Relaxed structures: Pmn21 Cu2CdSiSe4(110) on P63mc ZnO(10-10)

1 cell of Cu2CdSiSe4(110) on 4 of ZnO(10-10), with [001] along [1-210]; the film is strained by −0.7% and −1.4% in the plane and +1.1% along its normal. The learned potential PET-MAD placed the film on the substrate, for up to three pairs of terminations. DFT then relaxed up to 6 Å on each side of the interface, with the rest of the substrate held and the rest of the film rigid, and the same atoms of each slab alone.

The interface (10 Cd, 20 Cu, 64 O, 40 Se, 10 Si and 64 Zn atoms), relaxed in r2SCAN+rVV10:
208
Lattice="6.4641 0 0 0 10.4037 0 0 0 60.48" pbc="T T F"
O 1.613 3.217 6.539
O 4.845 3.217 6.539
O 1.613 8.418 6.539
O 4.845 8.418 6.539
Zn 1.609 5.027 6.863
Zn 4.841 5.027 6.863
Zn 1.609 10.229 6.863
Zn 4.841 10.229 6.863
Zn 3.229 2.608 7.341
Zn 6.461 2.608 7.341
Zn 3.229 7.809 7.341
Zn 6.461 7.809 7.341
O 3.225 0.644 7.468
O 6.457 0.644 7.468
O 3.225 5.846 7.468
O 6.457 5.846 7.468
O 3.231 3.235 9.297
O 6.463 3.235 9.297
O 3.231 8.436 9.297
O 6.463 8.436 9.297
Zn 3.231 5.194 9.37
Zn 6.463 5.194 9.37
Zn 3.231 10.396 9.37
Zn 6.463 10.396 9.37
O 1.615 0.644 10.246
O 4.847 0.644 10.246
Zn 1.615 2.624 10.215
Zn 4.847 2.624 10.215
O 1.615 5.846 10.246
O 4.847 5.846 10.246
Zn 1.615 7.826 10.215
Zn 4.847 7.826 10.215
Zn 1.616 0.002 12.101
Zn 4.848 0.002 12.101
O 1.616 3.228 12.101
O 4.848 3.228 12.101
Zn 1.616 5.204 12.101
Zn 4.848 5.204 12.101
O 1.616 8.43 12.101
O 4.848 8.43 12.101
O 0 0.627 13.034
O 3.232 0.627 13.034
Zn 0 2.603 13.034
Zn 3.232 2.603 13.034
O 0 5.829 13.034
O 3.232 5.829 13.034
Zn 0 7.805 13.034
Zn 3.232 7.805 13.034
Zn 0 0.002 14.9
Zn 3.232 0.002 14.9
O 0 3.228 14.9
O 3.232 3.228 14.9
Zn 0 5.204 14.9
Zn 3.232 5.204 14.9
O 0 8.43 14.9
O 3.232 8.43 14.9
O 1.616 0.627 15.833
O 4.848 0.627 15.833
Zn 1.616 2.603 15.833
Zn 4.848 2.603 15.833
O 1.616 5.829 15.833
O 4.848 5.829 15.833
Zn 1.616 7.805 15.833
Zn 4.848 7.805 15.833
Zn 1.616 0.002 17.699
Zn 4.848 0.002 17.699
O 1.616 3.228 17.699
O 4.848 3.228 17.699
Zn 1.616 5.204 17.699
Zn 4.848 5.204 17.699
O 1.616 8.43 17.699
O 4.848 8.43 17.699
O 0 0.627 18.632
O 3.232 0.627 18.632
Zn 0 2.603 18.632
Zn 3.232 2.603 18.632
O 0 5.829 18.632
O 3.232 5.829 18.632
Zn 0 7.805 18.632
Zn 3.232 7.805 18.632
Zn 0 0.002 20.498
Zn 3.232 0.002 20.498
O 0 3.228 20.498
O 3.232 3.228 20.498
Zn 0 5.204 20.498
Zn 3.232 5.204 20.498
O 0 8.43 20.498
O 3.232 8.43 20.498
O 1.616 0.627 21.431
O 4.848 0.627 21.431
Zn 1.616 2.603 21.431
Zn 4.848 2.603 21.431
O 1.616 5.829 21.431
O 4.848 5.829 21.431
Zn 1.616 7.805 21.431
Zn 4.848 7.805 21.431
Zn 1.625 0.006 23.318
Zn 4.843 0.01 23.299
O 1.62 3.238 23.285
O 4.834 3.222 23.301
Zn 1.628 5.21 23.285
Zn 4.855 5.192 23.296
O 1.618 8.423 23.316
O 4.85 8.434 23.282
O 3.244 0.618 24.223
O 6.457 0.594 24.215
Zn 0.012 2.55 24.166
Zn 3.207 2.574 24.219
O 3.239 5.834 24.211
O 0.012 5.853 24.187
Zn 3.256 7.804 24.203
Zn 6.444 7.821 24.214
O 0.012 3.226 26.016
Zn 0.087 5.182 26.031
O 3.183 3.236 26.11
Zn 3.206 5.194 26.079
O 3.33 8.425 26.098
O 6.375 8.422 26.135
Zn 3.277 0.023 26.176
Zn 6.434 0.027 26.174
Zn 4.846 2.465 26.691
Zn 1.627 7.894 26.719
O 1.625 0.61 26.875
O 4.897 5.665 26.923
O 1.633 5.998 26.922
O 4.856 0.648 27.04
Zn 1.576 2.48 27.028
Zn 4.855 7.633 27.042
Cu 1.753 6.255 28.946
Se 1.07 3.936 28.99
Cd 4.942 4.772 28.972
Se 3.959 7.196 29.378
Se 1.142 0.526 30.132
Se 4.103 2.789 30.51
Cu 5.36 0.829 30.568
Si 1.774 2.592 30.678
Se 0.822 7.408 30.912
Si 5.037 7.541 31.38
Cu 1.815 9.406 31.837
Se 4.212 9.61 31.82
Cu 5.083 3.646 32.532
Se 1.009 3.472 32.647
Cd 1.801 6.029 32.972
Se 4.458 5.982 32.966
Se 1.27 10.226 34.023
Cd 5.143 10.339 34.162
Cu 1.861 2.111 34.409
Se 4.232 2.369 34.452
Cu 5.093 6.699 35.204
Se 1.002 6.747 35.433
Si 1.824 8.857 35.763
Se 4.106 8.75 35.927
Se 0.869 3.136 36.327
Si 5.052 3.026 36.492
Se 4.231 5.135 36.824
Cu 1.861 5.18 37.06
Se 1.002 9.514 37.803
Cu 5.092 9.773 37.844
Cd 1.826 1.615 38.243
Se 4.464 1.638 38.22
Cd 5.058 5.922 39.231
Se 1.228 5.895 39.262
Cu 1.861 8.163 39.631
Se 4.232 8.421 39.674
Cu 5.093 2.348 40.426
Se 1.002 2.396 40.655
Si 1.824 4.505 40.985
Se 4.106 4.398 41.149
Se 0.869 9.188 41.549
Si 5.052 9.078 41.714
Se 4.231 0.783 42.046
Cu 1.861 0.829 42.282
Se 1.002 5.162 43.024
Cu 5.092 5.421 43.066
Se 4.464 7.69 43.442
Cd 1.826 7.667 43.465
Se 1.228 1.543 44.484
Cd 5.058 1.57 44.453
Cu 1.861 3.811 44.853
Se 4.232 4.069 44.895
Cu 5.093 8.4 45.648
Se 1.002 8.447 45.877
Si 1.824 0.153 46.207
Se 4.106 0.046 46.371
Se 0.869 4.837 46.771
Si 5.052 4.726 46.936
Se 4.231 6.835 47.268
Cu 1.861 6.88 47.504
Se 1.002 0.811 48.246
Cu 5.092 1.07 48.288
Cd 1.826 3.315 48.687
Se 4.464 3.338 48.664
Se 1.216 7.712 49.664
Cd 5.033 7.715 49.674
Cu 1.867 9.957 50.217
Se 4.256 10.221 50.18
Cu 4.876 3.878 50.942
Se 0.864 4.201 50.962
Si 1.777 6.253 51.346
Se 4.056 6.078 51.507
Cu 2.274 2.681 51.982
Se 0.92 0.703 52.095
Si 5.083 0.532 52.227
Se 4.393 2.583 52.848
Cu 5.236 7.549 52.878
Cd 2.161 9.094 53.145
Se 0.964 6.824 53.387
Se 4.577 9.518 53.945

The strained slab of Pmn21 Cu2CdSiSe4(110) alone (10 Cd, 20 Cu, 40 Se and 10 Si atoms), relaxed in r2SCAN+rVV10:
80
Lattice="6.4641 0 0 0 10.4037 0 0 0 38.4" pbc="T T F"
Se 1.338 4.095 6.599
Se 4.198 6.798 7.164
Cd 5.404 4.537 7.444
Cu 2.01 6.066 7.665
Se 1.158 0.623 7.757
Si 1.842 2.688 8.337
Se 4.146 2.511 8.443
Cu 5.489 0.551 8.586
Se 0.832 7.534 9.037
Si 5.008 7.363 9.213
Se 4.108 9.415 9.616
Cu 1.671 9.703 9.64
Cu 5.115 3.611 10.334
Se 1.033 3.397 10.387
Cd 1.822 5.905 10.875
Se 4.474 5.876 10.881
Se 1.222 10.268 11.91
Cd 5.072 10.301 11.91
Cu 1.876 2.112 12.254
Se 4.246 2.371 12.296
Cu 5.107 6.701 13.049
Se 1.016 6.749 13.278
Si 1.838 8.858 13.608
Se 4.12 8.751 13.772
Se 0.884 3.138 14.172
Si 5.066 3.027 14.337
Se 4.246 5.137 14.669
Cu 1.875 5.182 14.904
Se 1.016 9.516 15.647
Cu 5.107 9.775 15.689
Cd 1.841 1.616 16.087
Se 4.478 1.64 16.065
Se 1.242 5.896 17.106
Cd 5.072 5.923 17.076
Cu 1.876 8.164 17.476
Se 4.246 8.422 17.518
Cu 5.107 2.349 18.27
Se 1.016 2.397 18.5
Si 1.838 4.506 18.83
Se 4.12 4.4 18.994
Se 0.884 9.19 19.394
Si 5.066 9.079 19.559
Se 4.246 0.785 19.891
Cu 1.875 0.83 20.126
Se 1.016 5.164 20.869
Cu 5.107 5.423 20.911
Cd 1.841 7.668 21.309
Se 4.478 7.691 21.287
Se 1.242 1.544 22.328
Cd 5.072 1.571 22.298
Cu 1.876 3.813 22.698
Se 4.246 4.071 22.74
Cu 5.107 8.401 23.492
Se 1.016 8.449 23.722
Si 1.838 0.154 24.052
Se 4.12 0.048 24.215
Se 0.884 4.838 24.616
Si 5.066 4.728 24.781
Se 4.246 6.837 25.113
Cu 1.875 6.882 25.348
Se 1.016 0.812 26.091
Cu 5.107 1.071 26.133
Cd 1.841 3.316 26.531
Se 4.478 3.34 26.509
Se 1.23 7.713 27.509
Cd 5.047 7.717 27.518
Se 4.27 10.223 28.024
Cu 1.881 9.958 28.061
Cu 4.89 3.879 28.787
Se 0.879 4.203 28.807
Si 1.792 6.254 29.19
Se 4.07 6.08 29.352
Cu 2.289 2.683 29.826
Se 0.934 0.705 29.94
Si 5.097 0.533 30.072
Se 4.407 2.584 30.692
Cu 5.25 7.551 30.722
Cd 2.175 9.095 30.99
Se 0.979 6.825 31.231
Se 4.591 9.52 31.79
